Relaxed structures from a DFT study of interstitial Zn at the As core of the 30° Shockley partial in GaAs (F-43m)

They can include metastable forms and reference structures, such as a clean host or a free molecule. Learned potentials proposed many of the starting structures, and made any amorphous part.

The defect in the dipole's cell (As288Ga288Zn), relaxed in r2SCAN:
577
Lattice="21.4436 -19.6645 0.9696 20.3312 19.6645 -0.8532 0 0 16.0337" pbc="T T T"
As 12.5 9.419 -0.356
Ga 28.728 10.24 -0.287
As 17.197 6.137 -0.181
As 24.155 6.129 -0.151
Ga 26.461 6.945 -0.205
As 19.492 9.4 -0.162
As 26.431 9.398 -0.209
Ga 14.835 10.225 -0.23
Ga 21.81 10.213 -0.157
As 14.858 12.684 -0.203
Ga 24.126 13.481 -0.153
As 21.917 2.857 -0.07
Ga 17.261 3.684 -0.114
Ga 24.221 3.676 -0.096
Ga 19.518 6.946 -0.149
As 21.813 12.67 -0.122
Ga 17.19 13.494 -0.13
As 24.154 15.94 -0.078
Ga 22.03 0.405 0.047
As 17.253 15.948 -0.044
Ga 19.583 16.78 -0.018
As 12.858 -0.436 0.128
Ga 15.138 0.417 0.056
Ga 26.862 -2.853 0.239
Ga 8.877 -0.421 0.246
Ga 12.962 -2.89 0.282
As 29.296 -6.931 0.405
As 31.644 -3.581 0.397
Ga 10.702 -6.204 0.462
Ga 31.625 -6.062 0.498
As 10.688 -3.762 0.454
As 8.388 -6.985 0.596
Ga 6.129 -2.917 0.735
Ga 33.999 -2.802 0.863
As 6.323 -0.433 0.905
Ga 3.993 0.455 0.916
As 41.217 -0.421 1.104
Ga 38.93 0.418 1.165
As 4.248 2.896 1.201
As 34.16 -0.361 1.281
Ga 6.598 3.719 1.277
As 6.641 6.17 1.384
Ga 34.489 3.751 1.507
As 34.529 6.193 1.536
Ga 8.99 6.94 1.561
Ga 11.332 10.263 1.621
As 11.422 2.827 1.702
As 32.19 3 1.675
As 13.692 6.14 1.729
Ga 29.91 7.004 1.671
As 29.892 9.445 1.693
Ga 13.747 3.684 1.807
As 27.624 6.141 1.791
Ga 16.022 6.952 1.81
As 16.004 9.409 1.788
As 22.962 9.392 1.844
Ga 18.33 10.22 1.84
Ga 25.272 10.202 1.806
As 25.261 12.654 1.84
As 18.434 2.862 1.912
As 25.385 2.86 1.911
Ga 20.747 3.675 1.921
Ga 27.681 3.684 1.85
As 20.682 6.127 1.864
Ga 22.994 6.939 1.854
As 18.345 12.677 1.876
Ga 20.665 13.495 1.893
As 23.222 -0.415 2.048
As 30.042 -0.405 1.954
Ga 25.522 0.408 2.01
As 20.718 15.952 1.976
Ga 23.037 16.784 1.955
As 16.263 -0.409 2.096
Ga 11.783 0.431 2.146
Ga 18.566 0.412 2.059
As 18.732 -16.784 2.211
Ga 21.045 -15.953 2.178
As 21.046 -3.681 2.19
Ga 16.402 -2.861 2.21
Ga 23.358 -2.866 2.193
As 21.109 -13.498 2.254
Ga 16.5 -12.665 2.312
Ga 23.428 -12.679 2.266
As 16.505 -10.215 2.334
As 23.452 -10.223 2.293
Ga 18.813 -9.401 2.292
Ga 25.776 -9.407 2.338
As 25.769 -6.951 2.309
As 18.792 -6.949 2.273
Ga 14.153 -6.146 2.345
Ga 21.104 -6.133 2.258
As 14.105 -3.692 2.293
As 28.053 -3.674 2.286
Ga 30.373 -2.816 2.322
Ga 28.095 -6.13 2.381
Ga 32.167 0.66 2.376
As 30.454 -10.249 2.489
Ga 11.871 -9.415 2.452
As 11.85 -6.964 2.47
As 32.795 -6.926 2.539
Ga 9.543 -3.036 2.513
As 9.569 -0.568 2.484
Ga 7.234 -6.213 2.631
As 7.238 -3.769 2.707
Ga 35.137 -6.143 2.76
As 35.191 -3.686 2.845
Ga 37.546 -2.885 2.938
As 2.891 -0.413 2.939
Ga 0.582 0.424 3.013
Ga 7.376 0.467 3.019
As 37.786 -0.432 3.147
Ga 35.504 0.37 3.246
As 7.766 2.882 3.309
As 35.618 2.858 3.46
Ga 10.163 3.597 3.634
As 10.161 6.082 3.606
Ga 33.378 7 3.554
Ga 31.085 3.852 3.689
As 31.051 6.267 3.678
Ga 12.493 6.938 3.707
As 12.496 9.413 3.654
Ga 28.739 10.219 3.723
As 28.843 2.865 3.842
As 17.194 6.132 3.83
Ga 26.467 6.949 3.801
As 19.491 9.398 3.846
As 26.434 9.4 3.8
Ga 14.829 10.226 3.78
As 14.848 12.689 3.808
As 14.936 2.857 3.852
As 21.92 2.857 3.934
Ga 17.259 3.679 3.898
Ga 24.222 3.674 3.91
As 24.161 6.127 3.855
Ga 19.516 6.943 3.861
Ga 21.808 10.212 3.853
As 21.813 12.668 3.888
Ga 17.181 13.495 3.883
Ga 24.125 13.484 3.863
As 24.163 15.944 3.94
Ga 22.06 0.406 4.039
Ga 28.915 0.385 3.979
As 17.236 15.951 3.974
Ga 19.565 16.783 3.994
As 19.763 -0.413 4.056
As 26.63 -0.418 4.056
Ga 15.108 0.414 4.105
As 22.192 -16.779 4.174
Ga 17.579 -15.96 4.232
Ga 24.52 -15.951 4.187
As 17.577 -3.685 4.21
As 24.534 -3.687 4.22
Ga 19.879 -2.864 4.182
As 12.803 -0.428 4.227
As 17.642 -13.502 4.298
As 24.589 -13.494 4.271
Ga 19.951 -12.68 4.266
Ga 26.917 -12.669 4.345
As 19.969 -10.224 4.292
Ga 15.349 -9.406 4.347
Ga 22.284 -9.407 4.292
As 15.328 -6.958 4.332
As 22.269 -6.953 4.271
Ga 17.632 -6.137 4.275
Ga 24.589 -6.14 4.298
Ga 12.957 -2.883 4.305
Ga 26.851 -2.862 4.255
As 13.046 -10.227 4.425
As 26.951 -10.21 4.36
As 29.299 -6.927 4.412
As 31.658 -3.578 4.401
Ga 29.287 -9.4 4.465
Ga 10.691 -6.176 4.504
Ga 31.63 -6.06 4.503
As 10.671 -3.714 4.548
As 8.393 -7 4.614
Ga 6.145 -2.913 4.755
Ga 34.037 -2.841 4.855
Ga 32.251 0.655 4.859
As 6.292 -0.447 4.97
Ga 4.013 0.436 4.984
As 41.171 -0.416 5.112
Ga 38.875 0.419 5.193
As 4.235 2.889 5.221
As 34.371 -0.427 5.274
Ga 6.58 3.712 5.305
As 6.639 6.165 5.39
Ga 34.51 3.756 5.481
As 34.536 6.195 5.535
As 32.228 2.979 5.638
Ga 8.986 6.94 5.571
Ga 11.329 10.263 5.63
As 11.386 2.787 5.725
As 13.678 6.116 5.739
Ga 29.906 7.003 5.712
As 29.895 9.438 5.717
Ga 13.727 3.652 5.819
Ga 27.673 3.685 5.829
As 27.619 6.14 5.799
Ga 16.011 6.94 5.817
As 15.997 9.398 5.794
Ga 18.324 10.211 5.847
Ga 25.271 10.198 5.816
As 30.242 -0.347 5.949
As 18.446 2.862 5.918
As 25.378 2.858 5.92
Ga 20.756 3.676 5.929
As 20.686 6.128 5.87
Ga 22.997 6.938 5.859
As 22.962 9.39 5.852
As 25.258 12.648 5.852
As 18.339 12.667 5.881
Ga 20.658 13.488 5.9
Ga 18.618 0.413 6.048
Ga 25.486 0.405 6.045
As 20.706 15.944 5.979
Ga 23.018 16.782 5.962
As 16.335 -0.42 6.074
As 23.198 -0.419 6.07
As 18.718 -16.782 6.222
Ga 21.034 -15.952 6.19
As 21.044 -3.684 6.2
Ga 16.425 -2.873 6.212
Ga 23.354 -2.868 6.203
As 21.103 -13.496 6.263
Ga 16.505 -12.664 6.316
Ga 23.423 -12.674 6.275
As 16.507 -10.215 6.341
As 23.452 -10.217 6.301
Ga 18.814 -9.401 6.3
As 18.792 -6.95 6.282
As 25.776 -6.94 6.32
Ga 14.173 -6.165 6.345
Ga 21.103 -6.135 6.268
As 14.135 -3.713 6.285
As 28.076 -3.654 6.291
Ga 30.401 -2.779 6.321
Ga 11.63 0.383 6.273
Ga 11.885 -9.46 6.445
Ga 25.777 -9.398 6.352
As 11.883 -7.025 6.447
Ga 28.105 -6.115 6.388
As 30.451 -10.25 6.497
As 32.789 -6.927 6.549
Ga 7.231 -6.219 6.641
Ga 9.524 -3.009 6.635
As 7.227 -3.779 6.732
Ga 35.129 -6.142 6.778
As 35.172 -3.684 6.879
As 2.818 -0.414 6.941
Ga 37.521 -2.872 6.956
Ga 0.543 0.43 7.007
Ga 7.342 0.446 7.014
As 37.698 -0.412 7.188
As 9.513 -0.614 7.271
Ga 35.405 0.45 7.328
As 7.754 2.865 7.316
As 35.597 2.908 7.48
Ga 10.15 3.608 7.645
As 10.155 6.087 7.614
Ga 33.379 6.979 7.565
Ga 31.086 3.728 7.676
As 31.072 6.179 7.679
Ga 12.49 6.938 7.714
As 12.494 9.411 7.661
Ga 28.728 10.22 7.732
As 28.814 2.887 7.841
As 17.199 6.136 7.836
Ga 26.461 6.937 7.812
As 26.43 9.388 7.808
Ga 14.828 10.219 7.787
As 14.851 12.679 7.813
Ga 28.998 0.443 7.914
As 14.954 2.855 7.854
As 21.921 2.856 7.946
Ga 17.268 3.685 7.9
Ga 24.224 3.674 7.92
As 24.155 6.126 7.866
Ga 19.519 6.945 7.868
As 19.49 9.398 7.855
Ga 21.806 10.21 7.861
As 21.804 12.664 7.896
Ga 17.181 13.489 7.886
Ga 24.114 13.479 7.869
As 24.134 15.934 7.945
As 26.698 -0.406 8.035
As 17.238 15.944 7.971
Ga 19.562 16.78 7.998
As 12.976 -0.46 8.149
As 19.754 -0.414 8.079
Ga 15.223 0.417 8.067
Ga 22.046 0.404 8.062
As 22.182 -16.776 8.183
Ga 17.576 -15.953 8.247
Ga 24.51 -15.943 8.199
As 17.58 -3.689 8.224
As 24.541 -3.678 8.228
Ga 19.88 -2.865 8.194
As 17.637 -13.495 8.31
As 24.583 -13.489 8.279
Ga 19.948 -12.676 8.276
As 19.968 -10.22 8.302
Ga 22.284 -9.403 8.302
As 15.328 -6.967 8.345
As 22.272 -6.948 8.28
Ga 17.632 -6.142 8.287
Ga 24.592 -6.132 8.306
Ga 12.996 -2.922 8.299
Ga 26.861 -2.853 8.256
Ga 26.917 -12.68 8.358
As 13.043 -10.243 8.44
As 26.949 -10.218 8.37
Ga 15.346 -9.418 8.358
As 29.295 -6.929 8.423
As 31.643 -3.579 8.414
Ga 29.284 -9.402 8.475
Ga 10.735 -6.313 8.482
Ga 31.624 -6.061 8.515
As 10.765 -3.902 8.49
As 8.397 -7.012 8.617
Ga 6.099 -2.9 8.751
Ga 33.999 -2.801 8.879
As 6.125 -0.428 8.911
Ga 3.886 0.45 8.988
As 41.169 -0.42 9.11
Ga 38.896 0.421 9.174
As 4.216 2.89 9.232
As 34.165 -0.359 9.297
Ga 6.582 3.686 9.319
As 6.636 6.147 9.403
Ga 34.489 3.75 9.527
As 34.528 6.191 9.559
Ga 8.982 6.935 9.584
Ga 11.328 10.26 9.638
As 11.433 2.81 9.705
As 32.19 2.998 9.693
As 13.692 6.134 9.742
Ga 29.91 6.993 9.69
As 29.896 9.431 9.712
As 9.579 -0.626 9.814
Ga 13.751 3.677 9.818
As 27.624 6.135 9.808
Ga 16.02 6.95 9.825
As 16.001 9.406 9.804
Ga 25.273 10.203 9.821
As 18.444 2.862 9.927
As 25.384 2.858 9.929
Ga 20.753 3.677 9.937
Ga 27.681 3.68 9.868
As 20.685 6.129 9.879
Ga 22.997 6.94 9.87
As 22.964 9.392 9.86
Ga 18.326 10.216 9.857
As 18.335 12.671 9.892
As 25.265 12.653 9.852
Ga 20.652 13.487 9.909
As 30.043 -0.404 9.973
Ga 25.522 0.406 10.03
As 20.693 15.942 9.991
Ga 23.002 16.776 9.968
As 16.324 -0.417 10.103
As 23.222 -0.415 10.072
Ga 11.776 0.394 10.079
Ga 18.608 0.414 10.074
As 18.719 -16.782 10.228
Ga 21.03 -15.947 10.199
As 21.047 -3.681 10.211
Ga 16.429 -2.87 10.224
Ga 23.358 -2.865 10.213
As 21.101 -13.493 10.272
Ga 16.499 -12.666 10.332
Ga 23.42 -12.673 10.286
As 23.448 -10.218 10.311
Ga 18.813 -9.402 10.311
As 18.793 -6.95 10.294
As 25.767 -6.948 10.328
Ga 21.104 -6.134 10.278
As 14.142 -3.716 10.304
As 28.052 -3.673 10.304
Ga 30.373 -2.816 10.34
As 16.505 -10.217 10.355
Ga 25.772 -9.403 10.359
Ga 14.173 -6.168 10.358
Ga 28.093 -6.128 10.399
Ga 9.564 -3.024 10.421
Ga 32.171 0.658 10.395
As 30.449 -10.253 10.506
Ga 11.889 -9.469 10.47
As 11.888 -7.037 10.482
As 32.792 -6.929 10.555
Ga 7.238 -6.202 10.634
As 7.253 -3.76 10.696
Ga 35.134 -6.145 10.777
Ga 7.464 0.398 10.806
As 35.187 -3.687 10.863
Ga 37.541 -2.885 10.958
As 2.746 -0.422 10.952
Ga 0.487 0.433 11.033
As 37.783 -0.433 11.172
Ga 35.502 0.369 11.269
As 7.804 2.816 11.306
As 35.614 2.858 11.482
Ga 10.182 3.588 11.638
As 10.167 6.075 11.616
Ga 33.38 6.997 11.584
Ga 31.085 3.851 11.709
As 31.052 6.266 11.699
Ga 12.495 6.939 11.719
As 12.496 9.413 11.669
Ga 28.737 10.222 11.735
As 17.198 6.134 11.844
Ga 26.466 6.949 11.818
As 26.433 9.399 11.814
Ga 14.829 10.226 11.796
As 14.847 12.689 11.825
As 14.945 2.862 11.861
As 28.843 2.865 11.861
Ga 17.264 3.682 11.91
Ga 24.221 3.674 11.928
As 24.161 6.127 11.873
Ga 19.518 6.944 11.876
As 19.491 9.398 11.862
Ga 21.807 10.21 11.868
As 21.81 12.665 11.9
Ga 17.179 13.494 11.901
Ga 24.12 13.48 11.869
As 24.157 15.934 11.936
Ga 28.915 0.385 11.998
As 21.919 2.858 11.953
As 17.232 15.949 11.994
Ga 19.559 16.781 12.014
As 12.849 -0.439 12.137
As 19.763 -0.411 12.09
As 26.63 -0.417 12.077
Ga 15.132 0.416 12.068
Ga 22.059 0.407 12.066
As 22.174 -16.775 12.193
Ga 24.507 -15.943 12.21
As 17.579 -3.683 12.238
As 24.533 -3.686 12.241
Ga 19.881 -2.863 12.205
Ga 17.574 -15.959 12.253
As 17.639 -13.5 12.32
As 24.581 -13.489 12.29
Ga 19.948 -12.678 12.287
As 19.966 -10.222 12.313
Ga 22.282 -9.405 12.313
As 22.268 -6.951 12.292
Ga 17.633 -6.136 12.299
Ga 24.587 -6.138 12.317
Ga 12.972 -2.893 12.289
Ga 26.85 -2.861 12.274
Ga 26.915 -12.677 12.362
As 26.95 -10.216 12.375
Ga 15.35 -9.407 12.371
As 15.329 -6.958 12.361
As 29.299 -6.928 12.429
As 10.699 -3.766 12.442
As 31.658 -3.579 12.419
As 13.049 -10.231 12.464
Ga 29.286 -9.402 12.483
Ga 10.704 -6.212 12.468
Ga 31.629 -6.061 12.521
As 8.393 -6.997 12.618
Ga 6.13 -2.903 12.728
As 6.232 -0.449 12.773
Ga 34.037 -2.841 12.874
Ga 3.976 0.424 12.896
Ga 32.253 0.654 12.88
As 41.153 -0.419 13.157
Ga 38.864 0.418 13.229
As 4.245 2.873 13.221
As 34.374 -0.428 13.298
Ga 6.611 3.679 13.306
As 6.647 6.145 13.394
Ga 34.51 3.756 13.505
As 34.536 6.197 13.564
Ga 8.991 6.933 13.582
Ga 11.33 10.262 13.645
As 11.424 2.802 13.723
As 32.228 2.979 13.658
Ga 29.905 7.012 13.729
As 29.891 9.45 13.734
Ga 13.741 3.674 13.829
Ga 27.673 3.688 13.847
As 13.69 6.132 13.752
As 27.62 6.144 13.817
Ga 16.019 6.949 13.832
As 16.003 9.406 13.81
Ga 25.273 10.203 13.83
As 18.44 2.863 13.936
As 25.377 2.86 13.938
Ga 20.751 3.676 13.947
As 20.684 6.128 13.888
Ga 22.997 6.939 13.877
As 22.964 9.392 13.868
Ga 18.33 10.216 13.864
As 18.345 12.671 13.898
As 25.262 12.654 13.859
Ga 20.665 13.491 13.915
As 9.455 -0.577 13.987
As 30.243 -0.347 13.968
As 20.719 15.947 13.994
Ga 23.037 16.78 13.965
As 16.288 -0.41 14.094
As 23.195 -0.417 14.095
Ga 11.693 0.375 14.134
Ga 18.585 0.413 14.071
Ga 25.485 0.407 14.066
As 18.714 -16.783 14.242
Ga 21.029 -15.951 14.21
As 21.042 -3.682 14.224
Ga 16.408 -2.862 14.23
Ga 23.352 -2.867 14.224
As 21.102 -13.496 14.283
Ga 16.504 -12.661 14.339
Ga 23.422 -12.673 14.295
As 23.452 -10.217 14.32
Ga 18.813 -9.399 14.322
As 18.79 -6.947 14.306
As 25.777 -6.942 14.336
Ga 21.101 -6.134 14.289
As 14.114 -3.695 14.305
As 28.076 -3.655 14.309
Ga 30.401 -2.779 14.339
As 16.505 -10.212 14.367
Ga 25.778 -9.4 14.367
Ga 14.159 -6.149 14.364
Ga 28.106 -6.116 14.405
As 30.453 -10.255 14.512
Ga 11.876 -9.427 14.473
As 11.86 -6.982 14.472
Ga 9.546 -2.995 14.468
As 32.791 -6.927 14.566
Ga 7.232 -6.196 14.644
As 7.237 -3.752 14.71
Zn 7.159 0.614 14.703
Ga 35.131 -6.142 14.797
As 35.175 -3.684 14.898
As 2.877 -0.417 14.931
Ga 37.525 -2.874 14.978
Ga 0.585 0.424 15.028
As 37.702 -0.414 15.225
As 7.794 2.878 15.348
Ga 35.408 0.448 15.355
As 35.6 2.905 15.5
Ga 10.173 3.617 15.638
As 10.172 6.095 15.627
Ga 33.373 6.997 15.586
Ga 31.086 3.733 15.693
As 31.071 6.186 15.696
Ga 12.5 6.948 15.728
Ga 28.999 0.445 15.93
As 14.942 2.862 15.872
As 28.814 2.889 15.858
As 19.73 -0.411 16.1
As 26.7 -0.405 16.051
As 22.196 -16.779 16.193
Ga 24.525 -15.952 16.196
As 17.562 -3.679 16.244
As 24.543 -3.679 16.245
Ga 19.867 -2.862 16.213
Ga 17.578 -15.954 16.267
As 17.64 -13.497 16.329
As 24.591 -13.496 16.293
Ga 19.95 -12.677 16.296
As 19.971 -10.221 16.32
Ga 22.286 -9.404 16.32
As 22.274 -6.949 16.298
Ga 17.621 -6.133 16.307
Ga 24.594 -6.133 16.322
Ga 26.925 -12.685 16.36
As 26.953 -10.222 16.38
Ga 15.34 -9.404 16.378
As 15.314 -6.952 16.367
As 13.032 -10.217 16.466
Ga 29.287 -9.405 16.488
